Relaxed point defects in NdYZn2As2O2 (R3m)

Each is one defect in a periodic cell, named by the atoms that it adds and removes. Nearby atoms may have rearranged, and its site needn't be the most stable one. Unless it was free, the lattice is the bulk crystal's, which may come from another functional.

One O vacancy (As14Nd7O13Y7Zn14, charge +2), relaxed in r2SCAN:
55
Lattice="-10.004 -3.4655 0 -8.0032 6.931 0 -2.0008 -1.1552 -10.4319" pbc="T T T"
O -3.991 -0.141 -9.714
O -13.881 3.54 -9.715
O -10.142 3.536 -9.724
O -10.042 -3.477 -9.582
O -11.995 0.045 -9.573
O -7.978 -0.028 -9.575
O -16.001 0.001 -9.543
Nd -12.006 -2.313 -8.962
Nd -8 -2.317 -8.959
Nd -18.024 1.149 -8.966
Nd -5.999 1.135 -8.958
Nd -13.996 1.164 -8.954
Nd -9.998 1.163 -8.958
Nd -12.003 4.621 -8.765
As -13.995 -1.188 -6.843
As -9.995 -1.172 -6.833
As -6.01 -1.145 -6.792
As -16.021 2.307 -6.844
As -11.986 2.301 -6.791
As -8.025 2.313 -6.835
As -9.984 5.781 -6.796
Zn -11.994 -0.018 -6.058
Zn -14.017 3.458 -6.052
Zn -5.998 3.451 -6.103
Zn -9.99 -3.447 -6.004
Zn -8.02 0.02 -6.006
Zn -3.99 -0.013 -5.991
Zn -9.988 3.484 -5.984
Zn -13.946 -1.201 -4.237
Zn -9.994 -1.165 -4.205
Zn -5.998 -1.139 -4.19
Zn -16.083 2.279 -4.244
Zn -8.025 2.313 -4.205
Zn -12.007 2.386 -4.207
Zn -9.999 5.776 -4.22
As -11.987 0.074 -3.461
As -5.947 3.417 -3.483
As -14.089 3.45 -3.455
As -8.006 0.012 -3.408
As -10.055 -3.478 -3.295
As -3.947 -0.028 -3.293
As -10 3.533 -3.283
Y -12.003 -1.998 -1.478
Y -12.285 4.46 -1.48
Y -7.719 4.461 -1.483
Y -8.056 -2.297 -1.376
Y -5.979 1.111 -1.375
Y -14.003 1.153 -1.361
Y -9.97 1.201 -1.372
O -6.076 -1.215 -0.863
O -10.014 -1.056 -0.864
O -15.947 2.263 -0.867
O -12.06 2.278 -0.863
O -7.909 2.271 -0.865
O -3.992 2.37 -0.864

One O vacancy (As14Nd7O13Y7Zn14, charge +1, atomic moments summing to 0.5 μB), relaxed in r2SCAN:
55
Lattice="-10.004 -3.4655 0 -8.0032 6.931 0 -2.0008 -1.1552 -10.4319" pbc="T T T"
O -3.992 -0.056 -9.657
O -13.961 3.493 -9.653
O -10.062 3.499 -9.664
O -10.034 -3.473 -9.583
O -16.005 0.002 -9.555
O -11.998 0.033 -9.578
O -7.984 -0.019 -9.581
Nd -12.011 -2.311 -8.953
Nd -8.003 -2.32 -8.952
Nd -5.998 1.143 -8.951
Nd -18.017 1.151 -8.953
Nd -9.997 1.161 -8.952
Nd -14.002 1.161 -8.948
Nd -12.007 4.621 -8.891
As -13.998 -1.175 -6.838
As -10.001 -1.167 -6.838
As -5.996 -1.16 -6.828
As -16.02 2.305 -6.836
As -11.991 2.314 -6.83
As -8.017 2.307 -6.836
As -10.004 5.772 -6.817
Zn -5.999 3.453 -6.065
Zn -10.005 -3.454 -6.006
Zn -11.998 0.004 -6.05
Zn -8 0.001 -6.029
Zn -3.995 -0.007 -5.996
Zn -14.009 3.459 -6.048
Zn -9.995 3.478 -5.986
Zn -13.968 -1.185 -4.231
Zn -9.998 -1.162 -4.216
Zn -5.995 -1.144 -4.212
Zn -16.051 2.294 -4.234
Zn -8.021 2.31 -4.209
Zn -12.003 2.357 -4.222
Zn -10.002 5.773 -4.203
As -5.97 3.437 -3.453
As -11.992 0.048 -3.445
As -8.001 0.006 -3.418
As -14.05 3.46 -3.443
As -10.031 -3.468 -3.343
As -3.971 -0.015 -3.337
As -10.003 3.504 -3.332
Y -8.036 -2.303 -1.378
Y -12.004 -2.085 -1.443
Y -5.985 1.127 -1.377
Y -14.003 1.157 -1.365
Y -9.982 1.185 -1.374
Y -12.2 4.509 -1.441
Y -7.803 4.51 -1.444
O -6.057 -1.195 -0.863
O -10.003 -1.086 -0.865
O -15.962 2.277 -0.866
O -12.043 2.283 -0.863
O -7.939 2.279 -0.865
O -3.994 2.354 -0.864

One As vacancy (As13Nd7O14Y7Zn14, charge -3), loosely relaxed in r2SCAN:
55
Lattice="-10.004 -3.4655 0 -8.0032 6.931 0 -2.0008 -1.1552 -10.4319" pbc="T T T"
O -10.038 -3.439 -9.598
O -16.016 0.036 -9.644
O -11.982 -0.007 -9.616
O -3.989 0.032 -9.635
O -8.018 0.07 -9.61
O -14.008 3.456 -9.629
O -10.007 3.474 -9.611
Nd -12.018 -2.294 -8.978
Nd -7.981 -2.281 -8.953
Nd -18.015 1.176 -8.955
Nd -13.999 1.174 -8.955
Nd -10.012 1.175 -8.976
Nd -5.997 1.152 -9.004
Nd -12.033 4.635 -8.975
As -5.999 -1.2 -6.959
As -16.01 2.33 -6.943
As -12.008 2.332 -6.949
As -14.012 -1.168 -6.847
As -10.001 -1.126 -6.842
As -7.978 2.281 -6.847
As -10.037 5.782 -6.849
Zn -10.003 -3.452 -6.057
Zn -12.017 0.066 -6.061
Zn -9.993 3.446 -6.054
Zn -7.898 -0.069 -5.984
Zn -4.125 -0.043 -5.97
Zn -15.999 0.064 -6.049
Zn -13.998 3.518 -5.861
Zn -7.89 2.24 -4.17
Zn -15.903 2.606 -4.194
Zn -12.109 2.685 -4.194
Zn -10.068 5.842 -4.181
Zn -10.005 -0.986 -4.132
Zn -3.971 2.29 -4.126
As -10.072 -3.372 -3.465
As -7.818 -0.131 -3.471
As -4.145 -0.058 -3.461
As -12.066 0.217 -3.495
As -9.885 3.482 -3.465
As -5.952 3.616 -3.474
Zn -14.028 3.785 -3.378
Y -8.013 -2.301 -1.391
Y -9.978 1.159 -1.42
Y -5.994 1.168 -1.412
Y -2.042 1.176 -1.439
Y -14 1.339 -1.426
Y -12.019 4.632 -1.414
Y -8.002 4.663 -1.404
O -10.045 -1.119 -0.906
O -16.058 2.324 -0.862
O -11.928 2.305 -0.867
O -8.006 2.327 -0.907
O -4.001 2.298 -0.911
O -9.979 5.81 -0.892
O -5.981 -1.06 -0.822

One As vacancy (As13Nd7O14Y7Zn14, charge +1), loosely relaxed in r2SCAN:
55
Lattice="-10.004 -3.4655 0 -8.0032 6.931 0 -2.0008 -1.1552 -10.4319" pbc="T T T"
O -10.029 -3.451 -9.557
O -16.013 -0.041 -9.56
O -12.024 0.036 -9.615
O -8.012 -0.032 -9.616
O -4.001 -0.004 -9.588
O -13.971 3.482 -9.58
O -9.961 3.472 -9.62
Nd -7.995 -2.329 -8.961
Nd -9.995 1.145 -8.985
Nd -17.994 1.154 -8.965
Nd -14.022 1.163 -8.97
Nd -12.019 -2.29 -8.932
Nd -6.012 1.12 -8.937
Nd -11.978 4.618 -8.938
As -14.015 -1.163 -6.837
As -5.998 -1.204 -6.824
As -10.001 -1.139 -6.838
As -15.978 2.325 -6.823
As -12.04 2.314 -6.828
As -7.998 2.3 -6.837
As -9.984 5.763 -6.815
Zn -9.991 -3.443 -6.032
Zn -12.009 0.006 -6.037
Zn -7.973 -0.008 -6.033
Zn -4.006 -0.009 -6.037
Zn -10.009 3.442 -6.039
Zn -6.005 3.483 -6.04
Zn -13.999 3.464 -5.863
Zn -6.005 -1.46 -4.22
Zn -10.032 -1.055 -4.211
Zn -7.973 2.314 -4.244
Zn -4.041 2.252 -4.232
Zn -12.226 2.424 -4.244
Zn -15.805 2.466 -4.239
Zn -9.95 5.768 -4.196
As -9.924 -3.397 -3.429
As -7.909 -0.058 -3.431
As -4.054 -0.103 -3.432
As -12.1 0.078 -3.435
As -10.081 3.414 -3.435
As -5.963 3.564 -3.431
Y -6.002 1.14 -1.4
Y -2.001 1.149 -1.373
Y -10.014 1.157 -1.395
Y -7.997 4.623 -1.402
Y -8.065 -2.266 -1.331
Y -14.014 1.08 -1.333
Y -11.94 4.646 -1.337
O -5.999 -1.266 -0.905
O -10.019 -1.137 -0.864
O -8.008 2.31 -0.903
O -4.003 2.279 -0.868
O -15.911 2.372 -0.904
O -12.106 2.356 -0.913
O -9.972 5.774 -0.872

One As vacancy (As13Nd7O14Y7Zn14, charge -1), loosely relaxed in r2SCAN:
55
Lattice="-10.004 -3.4655 0 -8.0032 6.931 0 -2.0008 -1.1552 -10.4319" pbc="T T T"
O -8.024 -0.011 -9.651
O -10.046 -3.461 -9.559
O -16.022 -0.027 -9.564
O -12.031 -0.004 -9.647
O -3.988 0.008 -9.631
O -10.002 3.445 -9.606
O -13.998 3.465 -9.609
Nd -8.003 -2.334 -8.958
Nd -10.015 1.135 -8.992
Nd -6.005 1.116 -8.973
Nd -14.032 1.163 -8.957
Nd -12.028 -2.3 -8.945
Nd -18.014 1.146 -8.904
Nd -12.006 4.608 -8.942
As -11.983 2.282 -6.985
As -5.996 -1.166 -6.942
As -14.022 -1.165 -6.831
As -10.009 -1.167 -6.831
As -15.952 2.34 -6.832
As -7.981 2.291 -6.834
As -9.992 5.776 -6.806
Zn -12.013 0.027 -6.059
Zn -10.018 3.433 -6.066
Zn -13.928 3.482 -6.081
Zn -9.931 -3.484 -5.973
Zn -7.962 -0.04 -6.05
Zn -4.039 -0.02 -6.031
Zn -16.001 0.076 -6.012
Zn -12.374 2.662 -4.295
Zn -10.051 -1.047 -4.167
Zn -7.96 2.275 -4.233
Zn -4.075 2.277 -4.179
Zn -9.945 5.778 -4.154
Zn -5.929 -1.842 -4.116
Zn -15.266 2.804 -3.598
As -7.842 -0.143 -3.485
As -4.097 -0.136 -3.465
As -12.127 0.182 -3.497
As -10.096 3.398 -3.474
As -9.939 -3.4 -3.426
As -6.002 3.627 -3.443
Y -10.029 1.141 -1.422
Y -2.005 1.142 -1.421
Y -6.015 1.152 -1.435
Y -11.991 4.621 -1.353
Y -8.008 4.629 -1.388
Y -8.048 -2.311 -1.34
Y -14.06 1.13 -1.336
O -6.003 -1.233 -0.891
O -10.036 -1.132 -0.892
O -12.086 2.337 -0.905
O -8.035 2.286 -0.925
O -4.007 2.27 -0.899
O -10.015 5.767 -0.884
O -16.063 2.278 -0.793

One As vacancy (As13Nd7O14Y7Zn14, charge -2, atomic moments summing to 0.6 μB), loosely relaxed in r2SCAN:
55
Lattice="-10.004 -3.4655 0 -8.0032 6.931 0 -2.0008 -1.1552 -10.4319" pbc="T T T"
O -10.029 -3.435 -9.585
O -16.015 0.033 -9.626
O -11.984 0.003 -9.619
O -3.99 0.038 -9.638
O -8.021 0.079 -9.615
O -14.001 3.467 -9.609
O -9.999 3.483 -9.622
Nd -12.017 -2.29 -8.967
Nd -13.996 1.175 -8.954
Nd -10.005 1.18 -8.978
Nd -6 1.157 -8.985
Nd -12.023 4.65 -8.965
Nd -7.981 -2.263 -8.932
Nd -18.018 1.177 -8.95
As -5.998 -1.184 -6.952
As -16.012 2.329 -6.94
As -12.008 2.331 -6.922
As -14.014 -1.169 -6.843
As -9.998 -1.119 -6.832
As -7.987 2.287 -6.835
As -10.033 5.795 -6.839
Zn -10.011 -3.441 -6.062
Zn -12.02 0.043 -6.056
Zn -9.99 3.472 -6.057
Zn -6 3.515 -6.064
Zn -7.895 -0.058 -5.97
Zn -4.112 -0.041 -5.959
Zn -14.01 3.52 -5.913
Zn -15.886 2.532 -4.316
Zn -12.147 2.546 -4.279
Zn -7.929 2.247 -4.184
Zn -4.002 2.259 -4.154
Zn -10.017 5.836 -4.166
Zn -9.986 -0.978 -4.144
As -9.997 -3.361 -3.463
As -7.807 -0.125 -3.452
As -12.079 0.169 -3.475
As -9.978 3.46 -3.463
As -5.96 3.615 -3.47
As -4.122 -0.098 -3.447
Zn -14.031 3.879 -3.422
Y -7.998 -2.273 -1.365
Y -9.988 1.168 -1.423
Y -5.986 1.174 -1.414
Y -2.031 1.178 -1.434
Y -14.007 1.296 -1.4
Y -12.026 4.642 -1.377
Y -8.009 4.664 -1.412
O -10.032 -1.11 -0.896
O -16.037 2.339 -0.867
O -11.969 2.312 -0.871
O -8.013 2.344 -0.911
O -3.996 2.306 -0.904
O -9.972 5.819 -0.889
O -5.978 -1.052 -0.804

One Nd vacancy (As14Nd6O14Y7Zn14, charge -3), loosely relaxed in r2SCAN:
55
Lattice="-10.004 -3.4655 0 -8.0032 6.931 0 -2.0008 -1.1552 -10.4319" pbc="T T T"
O -14.317 3.279 -9.653
O -9.694 3.304 -9.656
O -9.981 -3.442 -9.563
O -16.005 0.001 -9.567
O -12.005 -0.021 -9.564
O -8.037 0.015 -9.567
O -4.008 0.354 -9.649
Nd -12.014 -2.33 -8.95
Nd -7.977 -2.311 -8.951
Nd -6.007 1.146 -8.964
Nd -18.01 1.164 -8.958
Nd -14 1.163 -8.96
Nd -10.021 1.178 -8.955
As -5.97 -1.174 -6.892
As -12.004 2.318 -6.854
As -10.021 5.761 -6.859
As -10.003 -1.163 -6.798
As -14.004 -1.142 -6.788
As -16.011 2.308 -6.785
As -7.994 2.303 -6.803
Zn -3.996 -0.013 -6.084
Zn -13.973 3.48 -6.079
Zn -10.021 3.479 -6.078
Zn -10.048 -3.486 -6.017
Zn -11.994 0.046 -6.002
Zn -7.948 -0.027 -6.043
Zn -6.005 3.474 -5.981
Zn -6.011 -1.153 -4.301
Zn -12.004 2.275 -4.261
Zn -9.999 5.779 -4.256
Zn -10.015 -1.163 -4.213
Zn -15.995 2.338 -4.192
Zn -8.027 2.314 -4.214
Zn -4.026 2.307 -4.189
As -10 -3.455 -3.375
As -12.017 -0.022 -3.363
As -8.006 0.003 -3.422
As -4.019 -0.002 -3.422
As -13.972 3.484 -3.408
As -10.021 3.468 -3.418
As -6.027 3.493 -3.371
Y -7.964 -2.282 -1.365
Y -10.008 1.122 -1.367
Y -14.003 1.168 -1.362
Y -6.039 1.179 -1.368
Y -2.007 1.081 -1.308
Y -11.951 4.661 -1.314
Y -8.075 4.664 -1.313
O -10.014 5.771 -0.974
O -9.914 -1.163 -0.876
O -6.029 -1.068 -0.882
O -11.971 2.223 -0.88
O -8.066 2.247 -0.883
O -4.101 2.318 -0.881
O -15.935 2.395 -0.877

One Y vacancy (As14Nd7O14Y6Zn14, charge -3), loosely relaxed in r2SCAN:
55
Lattice="-10.004 -3.4655 0 -8.0032 6.931 0 -2.0008 -1.1552 -10.4319" pbc="T T T"
O -10.061 -3.536 -9.569
O -16.083 0.023 -9.562
O -11.922 -0.011 -9.567
O -7.944 0.055 -9.561
O -4.034 0.082 -9.565
O -9.994 3.394 -9.562
O -13.997 3.474 -9.495
Nd -7.974 -2.333 -9.07
Nd -13.996 1.19 -9.079
Nd -12.029 4.612 -9.058
Nd -9.979 1.133 -8.955
Nd -12.007 -2.32 -8.95
Nd -18.05 1.14 -8.949
Nd -5.995 1.188 -8.948
As -9.975 -1.189 -6.913
As -13.995 -1.123 -6.888
As -15.997 2.303 -6.902
As -5.988 -1.169 -6.836
As -12 2.328 -6.841
As -8.008 2.315 -6.84
As -10.051 5.764 -6.822
Zn -10.004 -3.502 -6.064
Zn -11.973 0.02 -6.071
Zn -7.977 -0.007 -6.046
Zn -4.019 0.042 -5.964
Zn -14.012 3.457 -5.976
Zn -5.997 3.482 -6.043
Zn -10.013 3.47 -5.942
Zn -10.006 -1.172 -4.316
Zn -15.965 2.326 -4.253
Zn -8.063 2.342 -4.218
Zn -4.008 2.274 -4.25
Zn -5.974 -1.189 -4.127
Zn -12.014 2.343 -4.128
Zn -10.054 5.755 -4.105
As -9.994 -3.459 -3.506
As -11.997 -0.013 -3.511
As -8.023 0.005 -3.497
As -6.006 3.471 -3.461
As -4.014 0.017 -3.366
As -14.013 3.461 -3.354
As -10.021 3.478 -3.334
Y -8.054 -2.303 -1.381
Y -14.002 1.113 -1.377
Y -9.986 1.114 -1.378
Y -6.038 1.17 -1.377
Y -1.975 1.2 -1.381
Y -7.975 4.654 -1.38
O -10.003 -1.154 -0.882
O -16.036 2.28 -0.873
O -7.963 2.298 -0.876
O -4.011 2.342 -0.875
O -6.494 -0.893 -0.823
O -11.994 1.752 -0.831
O -9.519 6.082 -0.818

One Zn vacancy (As14Nd7O14Y7Zn13, charge -2), loosely relaxed in r2SCAN:
55
Lattice="-10.004 -3.4655 0 -8.0032 6.931 0 -2.0008 -1.1552 -10.4319" pbc="T T T"
O -10.001 -3.461 -9.583
O -16.002 0.009 -9.578
O -11.994 -0.009 -9.58
O -8.01 0.021 -9.574
O -3.994 0.006 -9.593
O -14.013 3.468 -9.621
O -10.013 3.469 -9.574
Nd -12 -2.316 -8.957
Nd -7.984 -2.308 -8.908
Nd -6.001 1.135 -8.92
Nd -17.991 1.161 -8.905
Nd -14.001 1.173 -8.91
Nd -10.022 1.168 -8.913
Nd -12.026 4.607 -8.925
As -6.002 -1.224 -6.851
As -13.992 -1.155 -6.83
As -10.001 -1.182 -6.821
As -15.941 2.343 -6.846
As -12.073 2.336 -6.849
As -7.994 2.304 -6.832
As -10.022 5.763 -6.827
Zn -9.967 -3.521 -6.067
Zn -7.948 -0.017 -6.079
Zn -4.06 -0.01 -6.071
Zn -11.976 0.053 -6.071
Zn -10.044 3.419 -6.072
Zn -6.005 3.518 -6.079
Zn -6.004 -1.286 -4.327
Zn -15.897 2.385 -4.328
Zn -12.132 2.37 -4.331
Zn -14.016 -1.151 -4.197
Zn -10.01 -1.149 -4.192
Zn -8.006 2.314 -4.201
Zn -10.001 5.782 -4.198
As -9.978 -3.465 -3.421
As -12.013 0.036 -3.423
As -7.971 -0.007 -3.428
As -4.031 -0.005 -3.428
As -10.038 3.459 -3.432
As -6.006 3.513 -3.422
As -14.006 3.469 -3.276
Y -7.974 -2.314 -1.378
Y -14.004 1.183 -1.37
Y -10.007 1.166 -1.38
Y -6.006 1.169 -1.37
Y -2.005 1.159 -1.393
Y -12.028 4.618 -1.394
Y -8.001 4.639 -1.371
O -10.009 -1.15 -0.869
O -8.012 2.32 -0.859
O -4 2.289 -0.857
O -9.993 5.787 -0.865
O -6.003 -1.116 -0.836
O -16.022 2.3 -0.83
O -11.974 2.288 -0.836

One interstitial O atom (As14Nd7O15Y7Zn14, charge -2), loosely relaxed in r2SCAN:
57
Lattice="-10.004 -3.4655 0 -8.0032 6.931 0 -2.0008 -1.1552 -10.4319" pbc="T T T"
O -10.134 -3.384 -9.567
O -16.01 -0.161 -9.573
O -12.004 0.032 -9.579
O -8.037 -0.017 -9.576
O -3.999 0.006 -9.573
O -9.977 3.442 -9.577
O -13.863 3.55 -9.562
Nd -8.009 -2.427 -9.051
Nd -17.915 1.198 -9.056
Nd -14.1 1.213 -9.055
Nd -12.052 -2.259 -8.979
Nd -10.001 1.148 -8.974
Nd -6.029 1.077 -8.983
Nd -11.923 4.642 -8.979
As -14.019 -1.151 -6.859
As -9.987 -1.158 -6.872
As -6.01 -1.169 -6.865
As -12.01 2.287 -6.872
As -9.964 5.774 -6.867
As -16.007 2.303 -6.849
As -8.004 2.324 -6.849
Zn -13.993 3.465 -6.091
Zn -9.995 -3.439 -6.027
Zn -12 -0.021 -6.035
Zn -8 0.018 -6.035
Zn -3.982 -0.008 -6.049
Zn -10.013 3.473 -6.037
Zn -6.002 3.457 -6.022
Zn -6.01 -1.143 -4.268
Zn -12.004 2.283 -4.264
Zn -10.028 -1.129 -4.242
Zn -16.038 2.298 -4.237
Zn -8.02 2.311 -4.206
Zn -4.017 2.275 -4.232
Zn -9.983 5.769 -4.241
As -14.012 3.466 -3.507
As -9.996 -3.432 -3.44
As -12.042 0.005 -3.43
As -8.003 -0.011 -3.427
As -3.996 -0.036 -3.445
As -10.037 3.476 -3.426
As -5.994 3.475 -3.422
Y -9.966 1.107 -1.387
Y -5.978 1.212 -1.384
Y -1.999 1.153 -1.377
Y -8.068 4.611 -1.386
Y -7.812 -2.42 -1.318
Y -14.005 1.404 -1.319
Y -12.202 4.513 -1.312
O -10.089 -1.112 -0.878
O -5.993 -0.977 -0.939
O -16.175 2.232 -0.941
O -11.852 2.215 -0.939
O -3.993 2.183 -0.877
O -8.007 2.305 -0.882
O -9.912 5.832 -0.875
O -14.003 3.464 -0.154

One interstitial As atom (As15Nd7O14Y7Zn14, charge +1), loosely relaxed in r2SCAN:
57
Lattice="-10.004 -3.4655 0 -8.0032 6.931 0 -2.0008 -1.1552 -10.4319" pbc="T T T"
O -10.006 -3.461 -9.573
O -16.001 -0.004 -9.584
O -12.003 0.003 -9.568
O -8.021 -0.003 -9.565
O -4 -0.006 -9.558
O -10.011 3.474 -9.554
O -14 3.477 -9.423
Nd -12 -2.312 -8.959
Nd -6.014 1.148 -8.963
Nd -17.998 1.153 -8.962
Nd -10.011 1.158 -8.95
Nd -8.018 -2.306 -8.918
Nd -14.009 1.139 -8.926
Nd -11.993 4.627 -8.894
As -14 -1.142 -6.898
As -16.028 2.281 -6.873
As -7.978 2.299 -6.886
As -10.005 -1.162 -6.834
As -6.033 -1.153 -6.83
As -11.992 2.287 -6.824
As -9.977 5.789 -6.839
Zn -11.989 -0.025 -6.056
Zn -8.035 0.024 -6.055
Zn -4.012 0.021 -6.111
Zn -14.037 3.441 -6.075
Zn -9.956 3.459 -6.066
Zn -5.991 3.453 -6.055
Zn -9.97 -3.447 -6.049
Zn -13.964 -1.032 -4.38
Zn -10.005 -1.159 -4.252
Zn -6.22 -1.065 -4.281
Zn -12.005 2.109 -4.296
Zn -16.152 2.202 -4.323
Zn -7.857 2.272 -4.332
Zn -9.858 5.936 -4.294
As -11.989 4.646 -3.97
As -14.202 3.373 -3.456
As -9.964 -3.428 -3.363
As -11.977 -0.051 -3.352
As -8.09 0.043 -3.357
As -4.065 0.192 -3.425
As -9.819 3.423 -3.435
As -5.95 3.416 -3.404
Y -14.009 1.146 -1.363
Y -7.998 -2.3 -1.346
Y -2.003 1.142 -1.336
Y -10.01 1.167 -1.344
Y -6.024 1.157 -1.343
Y -7.997 4.633 -1.339
Y -11.998 4.616 -1.197
O -10.009 -1.16 -0.853
O -16.009 2.296 -0.856
O -8.001 2.323 -0.851
O -4.009 2.299 -0.855
O -5.983 -1.177 -0.836
O -12 2.335 -0.846
O -10.018 5.762 -0.824

One interstitial As atom (As15Nd7O14Y7Zn14, charge +3), loosely relaxed in r2SCAN:
57
Lattice="-10.004 -3.4655 0 -8.0032 6.931 0 -2.0008 -1.1552 -10.4319" pbc="T T T"
O -15.994 -0.032 -9.584
O -8.03 0.009 -9.564
O -9.997 -3.456 -9.541
O -12.015 0.018 -9.545
O -3.986 -0.019 -9.523
O -13.992 3.483 -9.503
O -9.998 3.49 -9.547
Nd -17.982 1.144 -8.97
Nd -14.019 1.149 -8.956
Nd -6.006 1.138 -8.975
Nd -10.009 1.163 -8.953
Nd -11.99 -2.293 -8.93
Nd -8.015 -2.29 -8.933
Nd -11.988 4.618 -8.932
As -14.003 -1.089 -6.862
As -16.053 2.281 -6.868
As -7.944 2.285 -6.878
As -10.003 -1.139 -6.827
As -6.033 -1.134 -6.76
As -11.997 2.271 -6.757
As -9.954 5.803 -6.757
Zn -3.993 0.108 -6.199
Zn -14.088 3.42 -6.171
Zn -9.902 3.42 -6.18
Zn -9.937 -3.403 -5.996
Zn -11.985 -0.055 -5.977
Zn -8.06 0.037 -5.997
Zn -6.003 3.465 -6.016
As -11.99 4.645 -4.679
Zn -15.994 2.216 -4.319
Zn -4.066 2.291 -4.322
Zn -7.98 2.363 -4.327
Zn -10.008 -1.162 -4.24
Zn -6.302 -1.046 -4.177
Zn -12.028 2.015 -4.17
Zn -9.747 5.931 -4.168
As -9.826 -3.427 -3.351
As -4.017 -0.05 -3.413
As -6.003 3.443 -3.389
As -14.019 3.474 -3.442
As -10.037 3.489 -3.426
As -12.055 -0.167 -3.335
As -8.141 0.13 -3.34
Y -8 -2.267 -1.304
Y -14.011 1.127 -1.349
Y -10.045 1.148 -1.308
Y -1.967 1.125 -1.3
Y -6.035 1.162 -1.336
Y -12.005 4.631 -1.254
Y -7.983 4.638 -1.328
O -4.01 2.24 -0.872
O -15.971 2.318 -0.863
O -12.022 2.333 -0.865
O -8.039 2.344 -0.86
O -5.992 -1.16 -0.849
O -10.006 -1.149 -0.822
O -9.998 5.762 -0.844

One interstitial As atom (As15Nd7O14Y7Zn14, charge -1), loosely relaxed in r2SCAN:
57
Lattice="-10.004 -3.4655 0 -8.0032 6.931 0 -2.0008 -1.1552 -10.4319" pbc="T T T"
O -12.035 0.027 -9.584
O -8.021 -0.008 -9.587
O -4.163 0.006 -9.607
O -14.363 3.324 -9.614
O -10.024 -3.37 -9.517
O -16.019 -0.085 -9.542
O -9.727 3.286 -9.503
Nd -11.72 4.662 -9.122
Nd -12.098 -2.39 -9.047
Nd -14.041 1.125 -8.97
Nd -10.026 1.083 -8.984
Nd -6.066 1.119 -8.967
Nd -17.977 1.244 -8.974
Nd -8.079 -2.279 -8.922
As -14.012 -1.156 -6.893
As -10.058 -1.154 -6.884
As -6.004 -1.165 -6.929
As -16.031 2.284 -6.863
As -12.013 2.352 -6.867
As -10.042 5.83 -6.921
As -8.038 2.32 -6.742
Zn -10.022 3.549 -6.159
Zn -10.002 -3.439 -6.085
Zn -12.027 0.028 -6.059
Zn -5.996 3.444 -6.063
Zn -14.039 3.491 -6.121
Zn -8.023 -0.027 -6.037
Zn -4.08 0.028 -6.043
Zn -10.121 5.834 -4.375
Zn -10.041 -1.18 -4.302
Zn -6.08 -1.147 -4.308
Zn -16.153 2.203 -4.316
Zn -4.005 2.268 -4.287
Zn -12.178 2.34 -4.231
Zn -8.027 2.294 -4.174
As -14.239 3.442 -3.573
As -10.104 -3.504 -3.526
As -12.021 0.005 -3.484
As -4.076 -0.015 -3.465
As -8.086 -0.022 -3.44
As -5.994 3.41 -3.429
As -10.118 3.522 -3.44
Y -13.958 0.961 -1.378
Y -6.044 1.073 -1.392
Y -1.9 1.151 -1.404
Y -10.016 1.284 -1.37
As -10.184 4.869 -1.404
Y -8.338 -2.383 -1.29
Y -12.727 4.31 -1.34
Y -7.534 4.64 -1.275
O -6.284 -1.13 -0.875
O -10.121 -0.944 -0.933
O -12.142 2.139 -0.896
O -7.927 2.226 -0.904
O -4.031 2.226 -0.903
O -15.658 2.339 -0.883
O -8.107 6.825 -0.206

One interstitial As atom (As15Nd7O14Y7Zn14, charge -3), loosely relaxed in r2SCAN:
57
Lattice="-10.004 -3.4655 0 -8.0032 6.931 0 -2.0008 -1.1552 -10.4319" pbc="T T T"
O -10.102 -3.132 -9.573
O -16.313 -0.29 -9.573
O -3.976 0.011 -9.576
O -13.673 3.425 -9.575
O -11.826 -0.016 -9.525
O -8.043 0.146 -9.527
O -10.096 3.348 -9.532
Nd -7.928 -2.381 -9.08
Nd -14.071 1.13 -9.073
Nd -18 1.238 -9.095
Nd -6.017 1.067 -8.954
Nd -12.04 -2.243 -8.945
Nd -9.984 1.161 -8.899
Nd -11.918 4.638 -8.946
As -9.928 -1.161 -6.859
As -6.009 -1.187 -6.868
As -14.046 -1.123 -6.886
As -15.998 2.306 -6.911
As -9.961 5.752 -6.881
As -12.038 2.282 -6.83
As -8.006 2.343 -6.724
Zn -9.978 -3.456 -6.094
Zn -11.971 -0.045 -6.095
Zn -3.98 0.006 -6.131
Zn -7.953 0.025 -6.019
Zn -10.055 3.448 -6.021
Zn -14.027 3.455 -5.987
Zn -6.01 3.524 -6.031
Zn -9.944 -1.161 -4.315
Zn -14.057 -1.1 -4.308
Zn -16.027 2.359 -4.307
Zn -10.033 5.728 -4.304
Zn -5.967 -1.198 -4.247
Zn -12.068 2.257 -4.246
Zn -8.025 2.317 -4.146
As -10.056 -3.471 -3.554
As -11.98 -0.064 -3.551
As -3.992 0.051 -3.591
As -7.934 -0.025 -3.374
As -10.096 3.435 -3.353
As -14.036 3.452 -3.444
As -6.019 3.562 -3.369
Y -8.237 -2.405 -1.432
Y -13.784 0.947 -1.427
Y -1.967 1.173 -1.371
Y -5.958 1.356 -1.355
Y -8.194 4.589 -1.355
Y -11.967 4.933 -1.427
Y -9.867 1.018 -1.348
O -10.073 -1.171 -0.907
O -3.923 2.207 -0.916
O -8.004 2.313 -0.872
O -9.986 5.888 -0.913
O -5.336 -0.557 -0.774
O -11.854 1.245 -0.68
O -16.966 2.698 -0.717
As -13.983 3.431 -0.387
